Relaxed structures from a DFT study of HCl adsorbed on bare tetragonal SrTiO3(001), TiO2-ended

They can include metastable forms and reference structures, such as a clean host or a free molecule. Learned potentials proposed many of the starting structures, and made any amorphous part.

A slab (ClHO64Sr16Ti24), relaxed in r2SCAN+rVV10 with the first 40 atoms held:
106
Lattice="11.0046 0 0 0 11.0046 0 0 0 25" pbc="T T F"
O 1.368 1.44 5.019
O 4.113 1.425 5.011
O 6.871 1.44 5.019
O 9.615 1.425 5.011
O 1.376 4.192 5.007
O 4.133 4.176 5
O 6.878 4.192 5.007
O 9.636 4.176 5
O 1.368 6.943 5.019
O 4.113 6.928 5.011
O 6.871 6.943 5.019
O 9.615 6.928 5.011
O 1.376 9.694 5.007
O 4.133 9.679 5
O 6.878 9.694 5.007
O 9.636 9.679 5
Ti 2.747 2.672 5.094
Ti 8.249 2.672 5.094
Ti 5.495 5.42 5.092
Ti 10.997 5.42 5.092
Ti 2.747 8.175 5.094
Ti 8.249 8.175 5.094
Ti 5.495 10.922 5.092
Ti 10.997 10.922 5.092
Sr -0.001 2.709 6.84
Sr 5.502 2.709 6.84
Sr 2.739 5.46 6.839
Sr 8.241 5.46 6.839
Sr -0.001 8.211 6.84
Sr 5.502 8.211 6.84
Sr 2.739 10.963 6.839
Sr 8.241 10.963 6.839
O 5.492 0.015 6.94
O 10.994 0.015 6.94
O 2.755 2.787 6.94
O 8.258 2.787 6.94
O 5.492 5.518 6.94
O 10.994 5.518 6.94
O 2.755 8.29 6.94
O 8.258 8.29 6.94
O 1.487 1.297 8.881
O 7 1.286 8.89
O 4.244 1.523 8.906
O 9.74 1.524 8.924
Ti 2.763 2.69 8.89
Ti 8.232 2.683 8.888
O 1.254 4.045 8.893
O 6.775 4.025 8.878
O 3.997 4.262 8.913
O 9.513 4.273 8.909
Ti 10.981 5.421 8.888
O 1.482 6.8 8.888
O 6.996 6.801 8.881
O 4.226 7.027 8.935
O 9.741 7.022 8.894
Ti 2.74 8.177 8.888
Ti 8.246 8.175 8.886
O 6.763 9.548 8.896
O 1.255 9.552 8.868
O 4.009 9.779 8.904
O 9.515 9.78 8.903
Ti 5.479 10.926 8.893
Ti 10.99 10.936 8.881
Ti 5.487 5.427 8.992
O 5.52 0.021 10.848
O 2.736 2.754 10.849
O 5.573 5.47 10.847
O 2.691 8.323 10.845
O 8.269 8.279 10.841
O 0.04 -0.001 10.854
Sr 0.006 2.731 10.912
O 8.232 2.805 10.876
O 0.007 5.516 10.852
Sr 2.75 5.47 10.94
Sr 8.192 5.478 10.919
Sr 5.484 8.202 10.941
Sr 10.963 8.211 10.903
Sr 8.222 10.947 10.903
Sr 2.736 11.002 10.914
Sr 5.478 2.762 10.955
Ti 8.301 2.603 12.701
Ti 2.669 2.731 12.699
O 4.214 4.134 12.721
Ti 10.931 5.485 12.692
O 4.096 6.897 12.67
O 6.897 6.918 12.726
Ti 8.162 8.226 12.69
Ti 2.653 8.251 12.678
Ti 10.986 10.92 12.685
Ti 5.418 10.981 12.688
O 1.395 1.423 12.783
O 4.154 1.374 12.765
O 9.658 1.369 12.767
O 6.899 1.454 12.774
O 9.701 4.123 12.806
O 1.452 4.169 12.777
O 1.386 6.938 12.779
O 9.638 6.865 12.779
O 4.181 9.63 12.759
O 9.699 9.637 12.765
O 1.43 9.69 12.824
O 6.942 9.669 12.772
Ti 5.297 5.565 13.014
O 7.072 4.239 13.053
H 7.628 4.849 13.56
Cl 5.392 5.694 15.277

A slab (ClHO64Sr16Ti24), relaxed in r2SCAN+rVV10 with the first 40 atoms held:
106
Lattice="11.0046 0 0 0 11.0046 0 0 0 25" pbc="T T F"
O 1.368 1.44 5.019
O 4.113 1.425 5.011
O 6.871 1.44 5.019
O 9.615 1.425 5.011
O 1.376 4.192 5.007
O 4.133 4.176 5
O 6.878 4.192 5.007
O 9.636 4.176 5
O 1.368 6.943 5.019
O 4.113 6.928 5.011
O 6.871 6.943 5.019
O 9.615 6.928 5.011
O 1.376 9.694 5.007
O 4.133 9.679 5
O 6.878 9.694 5.007
O 9.636 9.679 5
Ti 2.747 2.672 5.094
Ti 8.249 2.672 5.094
Ti 5.495 5.42 5.092
Ti 10.997 5.42 5.092
Ti 2.747 8.175 5.094
Ti 8.249 8.175 5.094
Ti 5.495 10.922 5.092
Ti 10.997 10.922 5.092
Sr -0.001 2.709 6.84
Sr 5.502 2.709 6.84
Sr 2.739 5.46 6.839
Sr 8.241 5.46 6.839
Sr -0.001 8.211 6.84
Sr 5.502 8.211 6.84
Sr 2.739 10.963 6.839
Sr 8.241 10.963 6.839
O 5.492 0.015 6.94
O 10.994 0.015 6.94
O 2.755 2.787 6.94
O 8.258 2.787 6.94
O 5.492 5.518 6.94
O 10.994 5.518 6.94
O 2.755 8.29 6.94
O 8.258 8.29 6.94
O 6.98 6.8 8.845
O 1.498 1.301 8.857
O 6.982 1.303 8.881
O 4.24 1.516 8.883
O 9.732 1.514 8.892
Ti 2.741 2.677 8.885
Ti 8.243 2.683 8.89
O 1.276 4.049 8.912
O 6.774 4.056 8.901
O 4.025 4.26 8.944
O 9.526 4.26 8.908
Ti 10.982 5.43 8.893
Ti 5.475 5.457 8.881
O 1.482 6.792 8.869
O 4.234 7.007 8.883
O 9.73 7.008 8.898
Ti 2.713 8.2 8.885
Ti 8.248 8.186 8.885
O 1.287 9.537 8.902
O 6.771 9.558 8.898
O 4.026 9.763 8.925
Ti 5.479 10.941 8.889
O 9.519 9.746 8.96
Ti 10.975 10.958 8.993
O 0.073 0.065 10.844
O 8.249 2.753 10.845
O 0.014 5.527 10.846
O 2.761 8.214 10.844
O 5.509 0.036 10.852
O 2.739 2.687 10.872
Sr 5.504 2.738 10.902
Sr 2.715 5.525 10.903
Sr 8.229 5.476 10.906
O 5.545 5.56 10.852
O 8.18 8.186 10.85
Sr 5.447 8.27 10.897
Sr 10.971 8.271 10.934
Sr 2.682 10.983 10.914
Sr 8.242 10.999 10.945
Sr 10.98 2.7 10.963
Ti 5.416 0.004 12.693
O 9.694 1.351 12.729
Ti 8.163 2.756 12.695
Ti 2.806 2.888 12.696
O 4.176 4.114 12.743
Ti 10.908 5.516 12.688
Ti 5.481 5.585 12.684
Ti 8.147 8.247 12.682
Ti 2.647 8.258 12.692
O 1.405 9.599 12.718
O 9.613 9.592 12.659
O 4.182 1.364 12.831
O 6.94 1.36 12.779
O 1.415 4.062 12.753
O 6.916 4.104 12.762
O 9.679 4.115 12.756
O 1.422 6.85 12.787
O 6.91 6.84 12.846
O 4.174 6.852 12.786
O 9.66 6.862 12.77
O 4.152 9.628 12.756
O 6.902 9.594 12.774
O 1.55 1.277 13.048
Ti 10.797 10.931 13.011
H 2.101 0.657 13.549
Cl 10.897 10.801 15.275

A slab (ClHO64Sr16Ti24), relaxed in r2SCAN+rVV10 with the first 40 atoms held:
106
Lattice="11.0046 0 0 0 11.0046 0 0 0 25" pbc="T T F"
O 1.368 1.44 5.019
O 4.113 1.425 5.011
O 6.871 1.44 5.019
O 9.615 1.425 5.011
O 1.376 4.192 5.007
O 4.133 4.176 5
O 6.878 4.192 5.007
O 9.636 4.176 5
O 1.368 6.943 5.019
O 4.113 6.928 5.011
O 6.871 6.943 5.019
O 9.615 6.928 5.011
O 1.376 9.694 5.007
O 4.133 9.679 5
O 6.878 9.694 5.007
O 9.636 9.679 5
Ti 2.747 2.672 5.094
Ti 8.249 2.672 5.094
Ti 5.495 5.42 5.092
Ti 10.997 5.42 5.092
Ti 2.747 8.175 5.094
Ti 8.249 8.175 5.094
Ti 5.495 10.922 5.092
Ti 10.997 10.922 5.092
Sr -0.001 2.709 6.84
Sr 5.502 2.709 6.84
Sr 2.739 5.46 6.839
Sr 8.241 5.46 6.839
Sr -0.001 8.211 6.84
Sr 5.502 8.211 6.84
Sr 2.739 10.963 6.839
Sr 8.241 10.963 6.839
O 5.492 0.015 6.94
O 10.994 0.015 6.94
O 2.755 2.787 6.94
O 8.258 2.787 6.94
O 5.492 5.518 6.94
O 10.994 5.518 6.94
O 2.755 8.29 6.94
O 8.258 8.29 6.94
O 1.495 1.297 8.881
O 6.985 1.298 8.888
O 4.24 1.521 8.893
O 9.73 1.526 8.934
Ti 2.744 2.673 8.886
Ti 8.243 2.674 8.888
O 1.259 4.045 8.896
O 6.756 4.049 8.868
O 4.012 4.278 8.903
O 9.511 4.278 8.904
Ti 5.488 5.433 8.881
Ti 10.981 5.424 8.893
O 1.499 6.787 8.89
O 6.99 6.799 8.88
O 4.239 7.028 8.924
O 9.747 7.026 8.907
Ti 2.73 8.185 8.887
Ti 8.265 8.192 8.89
O 1.271 9.526 8.878
O 6.755 9.547 8.893
O 4.01 9.777 8.908
O 9.498 9.765 8.913
Ti 5.478 10.923 8.889
Ti 10.99 10.929 8.991
O 2.767 2.776 10.841
O 8.193 2.821 10.845
O 0.017 5.524 10.848
O 8.238 8.256 10.85
O 0.07 10.973 10.846
O 5.509 0.014 10.852
Sr 5.46 2.709 10.903
Sr 10.986 2.699 10.942
Sr 2.72 5.444 10.903
O 5.542 5.502 10.854
Sr 8.238 5.5 10.914
Sr 5.508 8.233 10.912
O 2.73 8.306 10.875
Sr 2.689 10.98 10.921
Sr 8.252 10.973 10.941
Sr 10.981 8.265 10.956
O 1.394 1.416 12.726
O 9.598 1.395 12.671
Ti 2.66 2.724 12.691
Ti 8.155 2.748 12.678
Ti 5.484 5.418 12.685
Ti 10.921 5.479 12.688
Ti 2.799 8.105 12.701
Ti 8.171 8.233 12.699
O 9.716 9.637 12.722
Ti 5.429 10.987 12.693
O 4.135 1.362 12.78
O 6.888 1.436 12.779
O 4.196 4.135 12.765
O 9.682 4.128 12.759
O 1.439 4.167 12.772
O 6.933 4.188 12.823
O 4.155 6.872 12.767
O 6.897 6.925 12.783
O 9.656 6.877 12.765
O 1.396 6.956 12.774
O 4.2 9.625 12.806
O 6.954 9.672 12.777
Ti 10.799 0.063 13.015
O 1.569 9.742 13.051
H 2.123 10.353 13.559
Cl 10.896 0.189 15.278

A slab (ClHO64Sr16Ti24), relaxed in r2SCAN+rVV10 with the first 40 atoms held:
106
Lattice="11.0046 0 0 0 11.0046 0 0 0 25" pbc="T T F"
O 1.368 1.44 5.019
O 4.113 1.425 5.011
O 6.871 1.44 5.019
O 9.615 1.425 5.011
O 1.376 4.192 5.007
O 4.133 4.176 5
O 6.878 4.192 5.007
O 9.636 4.176 5
O 1.368 6.943 5.019
O 4.113 6.928 5.011
O 6.871 6.943 5.019
O 9.615 6.928 5.011
O 1.376 9.694 5.007
O 4.133 9.679 5
O 6.878 9.694 5.007
O 9.636 9.679 5
Ti 2.747 2.672 5.094
Ti 8.249 2.672 5.094
Ti 5.495 5.42 5.092
Ti 10.997 5.42 5.092
Ti 2.747 8.175 5.094
Ti 8.249 8.175 5.094
Ti 5.495 10.922 5.092
Ti 10.997 10.922 5.092
Sr -0.001 2.709 6.84
Sr 5.502 2.709 6.84
Sr 2.739 5.46 6.839
Sr 8.241 5.46 6.839
Sr -0.001 8.211 6.84
Sr 5.502 8.211 6.84
Sr 2.739 10.963 6.839
Sr 8.241 10.963 6.839
O 5.492 0.015 6.94
O 10.994 0.015 6.94
O 2.755 2.787 6.94
O 8.258 2.787 6.94
O 5.492 5.518 6.94
O 10.994 5.518 6.94
O 2.755 8.29 6.94
O 8.258 8.29 6.94
O 1.491 1.296 8.882
O 6.976 1.285 8.893
O 4.235 1.519 8.894
O 9.759 1.508 8.869
Ti 2.75 2.665 8.89
O 1.263 4.052 8.913
O 6.758 4.059 8.947
O 4.007 4.272 8.9
O 9.52 4.275 8.905
Ti 5.475 5.423 8.887
Ti 10.981 5.423 8.887
O 1.483 6.809 8.88
O 6.984 6.802 8.892
O 4.235 7.028 8.862
O 9.738 7.024 8.883
Ti 2.757 8.181 8.881
Ti 8.251 8.172 8.893
O 6.765 9.548 8.9
O 1.264 9.56 8.936
O 4.012 9.772 8.903
O 9.518 9.772 8.919
Ti 5.502 10.937 8.888
Ti 10.97 10.938 8.889
Ti 8.261 2.671 8.993
O 8.317 2.708 10.848
O 0.005 5.557 10.842
O 5.431 5.585 10.846
O 8.258 8.269 10.848
O 5.489 0.015 10.85
O 10.986 0.081 10.875
Sr 5.516 2.705 10.94
Sr 10.961 2.719 10.922
O 2.747 2.752 10.853
Sr 2.699 5.444 10.903
Sr 8.233 5.433 10.934
O 2.781 8.239 10.854
Sr 5.502 8.233 10.908
Sr 10.988 8.194 10.907
Sr 2.757 10.967 10.905
Sr 8.229 0.003 10.962
O 6.926 1.416 12.732
Ti 2.748 2.662 12.695
O 6.846 4.17 12.665
O 9.638 4.174 12.719
Ti 10.976 5.411 12.69
Ti 5.396 5.502 12.676
Ti 2.727 8.169 12.686
Ti 8.234 8.161 12.69
Ti 0.042 10.87 12.699
Ti 5.483 10.911 12.698
O 1.402 1.415 12.827
O 4.148 1.434 12.781
O 1.361 4.169 12.768
O 4.127 4.188 12.774
O 1.399 6.928 12.778
O 4.146 6.929 12.833
O 6.889 6.913 12.762
O 9.635 6.943 12.785
O 1.407 9.655 12.756
O 4.138 9.675 12.773
O 6.88 9.677 12.769
O 9.642 9.717 12.759
Ti 8.039 2.822 13.02
O 9.784 1.489 13.059
H 10.354 2.096 13.556
Cl 8.129 2.965 15.282

A slab (ClHO64Sr16Ti24), relaxed in r2SCAN+rVV10 with the first 40 atoms held:
106
Lattice="11.0046 0 0 0 11.0046 0 0 0 25" pbc="T T F"
O 1.368 1.44 5.019
O 4.113 1.425 5.011
O 6.871 1.44 5.019
O 9.615 1.425 5.011
O 1.376 4.192 5.007
O 4.133 4.176 5
O 6.878 4.192 5.007
O 9.636 4.176 5
O 1.368 6.943 5.019
O 4.113 6.928 5.011
O 6.871 6.943 5.019
O 9.615 6.928 5.011
O 1.376 9.694 5.007
O 4.133 9.679 5
O 6.878 9.694 5.007
O 9.636 9.679 5
Ti 2.747 2.672 5.094
Ti 8.249 2.672 5.094
Ti 5.495 5.42 5.092
Ti 10.997 5.42 5.092
Ti 2.747 8.175 5.094
Ti 8.249 8.175 5.094
Ti 5.495 10.922 5.092
Ti 10.997 10.922 5.092
Sr -0.001 2.709 6.84
Sr 5.502 2.709 6.84
Sr 2.739 5.46 6.839
Sr 8.241 5.46 6.839
Sr -0.001 8.211 6.84
Sr 5.502 8.211 6.84
Sr 2.739 10.963 6.839
Sr 8.241 10.963 6.839
O 5.492 0.015 6.94
O 10.994 0.015 6.94
O 2.755 2.787 6.94
O 8.258 2.787 6.94
O 5.492 5.518 6.94
O 10.994 5.518 6.94
O 2.755 8.29 6.94
O 8.258 8.29 6.94
O 1.475 1.284 8.89
O 6.994 1.296 8.878
O 4.257 1.505 8.867
O 9.738 1.518 8.894
Ti 8.247 2.668 8.889
O 1.258 4.058 8.946
O 6.769 4.052 8.912
O 4.021 4.273 8.908
O 9.511 4.27 8.903
Ti 5.474 5.428 8.886
Ti 10.975 5.426 8.888
O 1.482 6.801 8.886
O 6.986 6.809 8.878
O 4.236 7.022 8.88
O 9.737 7.027 8.862
Ti 2.741 8.175 8.892
Ti 8.255 8.184 8.881
O 1.267 9.548 8.9
O 6.771 9.56 8.935
O 4.021 9.769 8.923
O 9.517 9.771 8.906
Ti 5.464 10.943 8.889
Ti 11 10.941 8.889
Ti 2.752 2.673 8.992
O 11.001 0.011 10.849
O 2.819 2.7 10.847
O 5.517 5.553 10.842
O 10.944 5.585 10.845
O 2.759 8.254 10.848
O 5.494 0.08 10.876
Sr 0.003 2.713 10.946
Sr 5.444 2.732 10.919
O 8.253 2.743 10.853
Sr 2.717 5.444 10.933
Sr 8.195 5.451 10.904
Sr 5.476 8.2 10.904
O 8.286 8.23 10.854
Sr 10.99 8.248 10.91
Sr 8.25 10.981 10.906
Sr 2.719 0.006 10.962
O 1.448 1.394 12.733
Ti 8.177 2.732 12.694
O 1.356 4.156 12.664
O 4.156 4.154 12.713
Ti 5.406 5.48 12.69
Ti 10.903 5.498 12.677
Ti 2.663 8.223 12.689
Ti 8.232 8.164 12.686
Ti 5.553 10.861 12.698
Ti 10.92 10.981 12.698
O 6.934 1.388 12.83
O 9.69 1.396 12.78
O 6.9 4.13 12.767
O 9.653 4.165 12.768
O 1.409 6.89 12.769
O 4.171 6.906 12.783
O 6.926 6.903 12.781
O 9.662 6.916 12.833
O 1.418 9.638 12.765
O 6.924 9.641 12.757
O 4.164 9.694 12.752
O 9.665 9.653 12.767
Ti 2.546 2.814 13.016
O 4.304 1.473 13.063
H 4.864 2.085 13.565
Cl 2.646 2.961 15.278

A slab (ClHO64Sr16Ti24), relaxed in r2SCAN+rVV10 with the first 40 atoms held:
106
Lattice="11.0046 0 0 0 11.0046 0 0 0 25" pbc="T T F"
O 1.368 1.44 5.019
O 4.113 1.425 5.011
O 6.871 1.44 5.019
O 9.615 1.425 5.011
O 1.376 4.192 5.007
O 4.133 4.176 5
O 6.878 4.192 5.007
O 9.636 4.176 5
O 1.368 6.943 5.019
O 4.113 6.928 5.011
O 6.871 6.943 5.019
O 9.615 6.928 5.011
O 1.376 9.694 5.007
O 4.133 9.679 5
O 6.878 9.694 5.007
O 9.636 9.679 5
Ti 2.747 2.672 5.094
Ti 8.249 2.672 5.094
Ti 5.495 5.42 5.092
Ti 10.997 5.42 5.092
Ti 2.747 8.175 5.094
Ti 8.249 8.175 5.094
Ti 5.495 10.922 5.092
Ti 10.997 10.922 5.092
Sr -0.001 2.709 6.84
Sr 5.502 2.709 6.84
Sr 2.739 5.46 6.839
Sr 8.241 5.46 6.839
Sr -0.001 8.211 6.84
Sr 5.502 8.211 6.84
Sr 2.739 10.963 6.839
Sr 8.241 10.963 6.839
O 5.492 0.015 6.94
O 10.994 0.015 6.94
O 2.755 2.787 6.94
O 8.258 2.787 6.94
O 5.492 5.518 6.94
O 10.994 5.518 6.94
O 2.755 8.29 6.94
O 8.258 8.29 6.94
O 1.48 1.298 8.881
O 7 1.301 8.864
O 4.228 1.525 8.891
O 9.744 1.533 8.901
Ti 2.757 2.668 8.886
Ti 8.259 2.669 8.886
O 6.761 4.046 8.895
O 1.254 4.052 8.893
O 4.011 4.271 8.906
O 9.511 4.277 8.938
Ti 5.496 5.42 8.889
Ti 10.995 5.44 8.882
O 1.481 6.794 8.85
O 6.987 6.79 8.878
O 4.232 7.017 8.903
O 9.737 7.025 8.892
Ti 2.763 8.177 8.886
Ti 8.24 8.188 8.89
O 1.249 9.547 8.896
O 6.767 9.532 8.902
O 9.505 9.782 8.922
Ti 10.992 10.923 8.893
O 3.998 9.758 8.953
Ti 5.494 10.935 8.992
O 0.002 0.038 10.849
O 5.549 0.083 10.844
O 2.717 2.781 10.841
O 8.241 8.249 10.849
Sr 0.039 2.714 10.902
Sr 5.501 2.677 10.92
O 8.192 2.744 10.873
Sr 2.767 5.448 10.901
O 5.51 5.526 10.852
Sr 8.244 5.495 10.914
O 0.027 5.565 10.853
O 2.669 8.203 10.851
Sr 5.508 8.242 10.943
Sr 10.985 8.231 10.914
Sr 2.77 10.966 10.943
Sr 8.212 10.965 10.952
O 4.077 1.395 12.716
Ti 2.758 2.654 12.691
Ti 8.392 2.803 12.697
Ti 5.504 5.423 12.694
Ti 0.076 5.489 12.685
Ti 2.74 8.155 12.683
Ti 8.252 8.166 12.699
O 4.103 9.602 12.665
O 6.864 9.717 12.728
Ti 0.007 10.917 12.69
O 9.543 1.402 12.768
O 1.329 1.452 12.783
O 4.14 4.141 12.771
O 1.363 4.204 12.773
O 6.878 4.205 12.816
O 9.632 4.16 12.751
O 1.308 6.94 12.842
O 4.061 6.891 12.774
O 9.576 6.902 12.776
O 6.833 6.961 12.786
O 1.369 9.69 12.771
O 9.628 9.665 12.754
O 6.758 1.573 13.047
Ti 5.43 10.804 13.01
H 6.154 2.13 13.561
Cl 5.3 10.906 15.274

A slab (ClHO64Sr16Ti24), relaxed in r2SCAN+rVV10 with the first 40 atoms held:
106
Lattice="11.0046 0 0 0 11.0046 0 0 0 25" pbc="T T F"
O 1.368 1.44 5.019
O 4.113 1.425 5.011
O 6.871 1.44 5.019
O 9.615 1.425 5.011
O 1.376 4.192 5.007
O 4.133 4.176 5
O 6.878 4.192 5.007
O 9.636 4.176 5
O 1.368 6.943 5.019
O 4.113 6.928 5.011
O 6.871 6.943 5.019
O 9.615 6.928 5.011
O 1.376 9.694 5.007
O 4.133 9.679 5
O 6.878 9.694 5.007
O 9.636 9.679 5
Ti 2.747 2.672 5.094
Ti 8.249 2.672 5.094
Ti 5.495 5.42 5.092
Ti 10.997 5.42 5.092
Ti 2.747 8.175 5.094
Ti 8.249 8.175 5.094
Ti 5.495 10.922 5.092
Ti 10.997 10.922 5.092
Sr -0.001 2.709 6.84
Sr 5.502 2.709 6.84
Sr 2.739 5.46 6.839
Sr 8.241 5.46 6.839
Sr -0.001 8.211 6.84
Sr 5.502 8.211 6.84
Sr 2.739 10.963 6.839
Sr 8.241 10.963 6.839
O 5.492 0.015 6.94
O 10.994 0.015 6.94
O 2.755 2.787 6.94
O 8.258 2.787 6.94
O 5.492 5.518 6.94
O 10.994 5.518 6.94
O 2.755 8.29 6.94
O 8.258 8.29 6.94
O 6.988 6.805 8.847
O 1.475 1.277 8.857
O 6.993 1.299 8.874
O 4.25 1.495 8.894
O 9.74 1.51 8.903
Ti 8.251 2.678 8.893
O 1.265 4.054 8.903
O 6.775 4.056 8.906
O 9.52 4.263 8.906
Ti 5.483 5.437 8.886
Ti 10.974 5.438 8.889
O 1.481 6.801 8.88
O 4.231 7.016 8.887
O 9.736 7.015 8.891
Ti 2.738 8.18 8.889
Ti 8.227 8.196 8.88
O 1.269 9.547 8.894
O 6.785 9.554 8.892
O 4.024 9.759 8.925
O 9.531 9.765 8.947
Ti 10.998 10.948 8.887
Ti 5.458 10.965 8.886
Ti 2.723 2.689 8.992
O 4.033 4.263 8.954
O 5.543 0.008 10.845
O 2.704 2.678 10.845
O 8.261 2.743 10.847
O 0.001 5.531 10.847
O 5.568 5.596 10.844
O 0.068 0.039 10.874
Sr 2.725 0.021 10.921
Sr 5.448 2.74 10.932
Sr 2.714 5.469 10.937
Sr 8.236 5.481 10.906
O 8.223 8.216 10.854
Sr 10.979 8.223 10.902
O 2.739 8.251 10.852
Sr 5.456 8.283 10.899
Sr 8.196 10.998 10.906
Sr 0.021 2.746 10.965
Ti 5.408 0.017 12.693
O 4.17 1.359 12.732
Ti 8.161 2.759 12.689
O 1.416 4.073 12.721
O 4.171 4.147 12.654
Ti 10.908 5.513 12.695
Ti 5.498 5.599 12.675
Ti 2.66 8.244 12.694
Ti 8.166 8.265 12.686
O 9.651 9.592 12.742
Ti 10.867 10.955 12.698
O 6.94 1.365 12.786
O 9.711 1.359 12.77
O 6.911 4.112 12.753
O 9.678 4.118 12.761
O 1.43 6.849 12.78
O 4.18 6.87 12.784
O 6.923 6.853 12.836
O 9.671 6.862 12.779
O 1.41 9.598 12.82
O 4.166 9.634 12.76
O 6.924 9.601 12.776
Ti 2.823 2.956 13.019
O 1.487 1.219 13.055
H 2.094 0.648 13.549
Cl 2.958 2.889 15.281

A slab (ClHO64Sr16Ti24), relaxed in r2SCAN+rVV10 with the first 40 atoms held:
106
Lattice="11.0046 0 0 0 11.0046 0 0 0 25" pbc="T T F"
O 1.368 1.44 5.019
O 4.113 1.425 5.011
O 6.871 1.44 5.019
O 9.615 1.425 5.011
O 1.376 4.192 5.007
O 4.133 4.176 5
O 6.878 4.192 5.007
O 9.636 4.176 5
O 1.368 6.943 5.019
O 4.113 6.928 5.011
O 6.871 6.943 5.019
O 9.615 6.928 5.011
O 1.376 9.694 5.007
O 4.133 9.679 5
O 6.878 9.694 5.007
O 9.636 9.679 5
Ti 2.747 2.672 5.094
Ti 8.249 2.672 5.094
Ti 5.495 5.42 5.092
Ti 10.997 5.42 5.092
Ti 2.747 8.175 5.094
Ti 8.249 8.175 5.094
Ti 5.495 10.922 5.092
Ti 10.997 10.922 5.092
Sr -0.001 2.709 6.84
Sr 5.502 2.709 6.84
Sr 2.739 5.46 6.839
Sr 8.241 5.46 6.839
Sr -0.001 8.211 6.84
Sr 5.502 8.211 6.84
Sr 2.739 10.963 6.839
Sr 8.241 10.963 6.839
O 5.492 0.015 6.94
O 10.994 0.015 6.94
O 2.755 2.787 6.94
O 8.258 2.787 6.94
O 5.492 5.518 6.94
O 10.994 5.518 6.94
O 2.755 8.29 6.94
O 8.258 8.29 6.94
O 1.497 1.289 8.884
O 6.999 1.288 8.879
O 4.249 1.532 8.89
O 9.75 1.532 8.893
Ti 2.748 2.67 8.895
Ti 8.247 2.67 8.896
O 1.253 4.041 8.9
O 6.755 4.04 8.895
O 4.003 4.284 8.908
O 9.506 4.283 8.913
Ti 5.478 5.423 8.894
Ti 10.981 5.424 8.896
O 1.499 6.791 8.879
O 7 6.791 8.883
O 4.249 7.035 8.892
O 9.751 7.035 8.889
Ti 2.747 8.172 8.894
Ti 8.249 8.172 8.894
O 1.253 9.542 8.896
O 6.755 9.542 8.899
O 4.003 9.786 8.909
O 9.505 9.786 8.908
Ti 5.478 10.925 8.895
Ti 10.98 10.925 8.895
O 8.249 2.751 10.85
O 0.017 5.536 10.849
O 0.015 0.016 10.851
O 5.517 0.024 10.851
Sr 10.979 2.731 10.945
O 2.763 2.753 10.85
O 5.517 5.522 10.851
O 2.756 8.255 10.851
O 8.262 8.255 10.851
Sr 5.477 2.732 10.952
Sr 2.719 5.479 10.95
Sr 8.222 5.478 10.953
Sr 5.477 8.234 10.951
Sr 10.98 8.234 10.952
Sr 2.719 10.982 10.952
Sr 8.222 10.982 10.952
Ti 2.672 2.741 12.698
Ti 8.174 2.741 12.699
Ti 5.424 5.494 12.697
Ti 10.927 5.496 12.696
Ti 2.673 8.243 12.698
Ti 8.175 8.243 12.698
Ti 5.424 10.998 12.697
Ti 10.927 10.997 12.697
O 1.419 1.388 12.781
O 4.169 1.365 12.788
O 6.923 1.385 12.791
O 9.672 1.367 12.775
O 1.433 4.131 12.769
O 4.187 4.122 12.774
O 6.937 4.132 12.784
O 9.691 4.121 12.753
O 1.421 6.889 12.791
O 4.17 6.868 12.787
O 6.923 6.889 12.788
O 9.672 6.867 12.79
O 1.435 9.635 12.782
O 4.188 9.624 12.772
O 6.937 9.634 12.78
O 9.69 9.625 12.775
Cl 10.822 2.852 15.573
H 10.849 2.873 16.854

A slab (ClHO64Sr16Ti24), relaxed in r2SCAN+rVV10 with the first 40 atoms held:
106
Lattice="11.0046 0 0 0 11.0046 0 0 0 25" pbc="T T F"
O 1.368 1.44 5.019
O 4.113 1.425 5.011
O 6.871 1.44 5.019
O 9.615 1.425 5.011
O 1.376 4.192 5.007
O 4.133 4.176 5
O 6.878 4.192 5.007
O 9.636 4.176 5
O 1.368 6.943 5.019
O 4.113 6.928 5.011
O 6.871 6.943 5.019
O 9.615 6.928 5.011
O 1.376 9.694 5.007
O 4.133 9.679 5
O 6.878 9.694 5.007
O 9.636 9.679 5
Ti 2.747 2.672 5.094
Ti 8.249 2.672 5.094
Ti 5.495 5.42 5.092
Ti 10.997 5.42 5.092
Ti 2.747 8.175 5.094
Ti 8.249 8.175 5.094
Ti 5.495 10.922 5.092
Ti 10.997 10.922 5.092
Sr -0.001 2.709 6.84
Sr 5.502 2.709 6.84
Sr 2.739 5.46 6.839
Sr 8.241 5.46 6.839
Sr -0.001 8.211 6.84
Sr 5.502 8.211 6.84
Sr 2.739 10.963 6.839
Sr 8.241 10.963 6.839
O 5.492 0.015 6.94
O 10.994 0.015 6.94
O 2.755 2.787 6.94
O 8.258 2.787 6.94
O 5.492 5.518 6.94
O 10.994 5.518 6.94
O 2.755 8.29 6.94
O 8.258 8.29 6.94
O 1.49 1.303 8.887
O 6.983 1.308 8.899
O 4.239 1.518 8.878
O 9.731 1.531 8.867
Ti 2.752 2.665 8.886
Ti 8.255 2.668 8.887
O 1.261 4.049 8.913
O 6.768 4.058 8.935
O 4.017 4.27 8.899
O 9.511 4.275 8.9
Ti 5.481 5.439 8.882
Ti 10.98 5.422 8.89
O 1.485 6.793 8.881
O 6.983 6.803 8.885
O 4.24 7.019 8.859
O 9.737 7.017 8.894
Ti 2.741 8.174 8.886
Ti 8.268 8.189 8.89
O 6.763 9.555 8.903
O 4.015 9.769 8.912
O 9.5 9.76 8.908
Ti 5.482 10.922 8.893
O 1.276 9.541 8.953
Ti 10.98 10.936 8.993
O 5.497 0.037 10.848
O 10.947 0.085 10.845
O 2.778 2.769 10.842
O 8.242 8.254 10.849
Sr 5.461 2.709 10.905
O 8.31 2.746 10.873
Sr 11.002 2.675 10.915
Sr 2.71 5.436 10.904
Sr 8.241 5.492 10.908
O 10.992 5.529 10.853
O 5.47 5.563 10.853
O 2.809 8.19 10.851
Sr 5.509 8.224 10.908
Sr 2.703 10.957 10.934
Sr 10.987 8.239 10.95
Sr 8.272 10.962 10.957
O 1.396 1.407 12.722
Ti 2.733 2.647 12.691
Ti 8.107 2.803 12.698
Ti 10.992 5.42 12.694
Ti 5.414 5.483 12.684
Ti 2.746 8.149 12.683
Ti 8.235 8.164 12.699
O 1.401 9.614 12.665
O 9.643 9.703 12.725
Ti 5.479 10.912 12.688
O 4.146 1.427 12.787
O 6.937 1.418 12.762
O 1.369 4.154 12.767
O 4.147 4.179 12.768
O 6.884 4.178 12.754
O 9.636 4.188 12.818
O 1.407 6.905 12.785
O 4.16 6.914 12.841
O 6.896 6.919 12.778
O 9.64 6.944 12.78
O 4.135 9.666 12.757
O 6.88 9.68 12.763
Ti 0.061 10.8 13.014
O 9.72 1.558 13.06
H 10.338 2.113 13.559
Cl 0.193 10.896 15.278
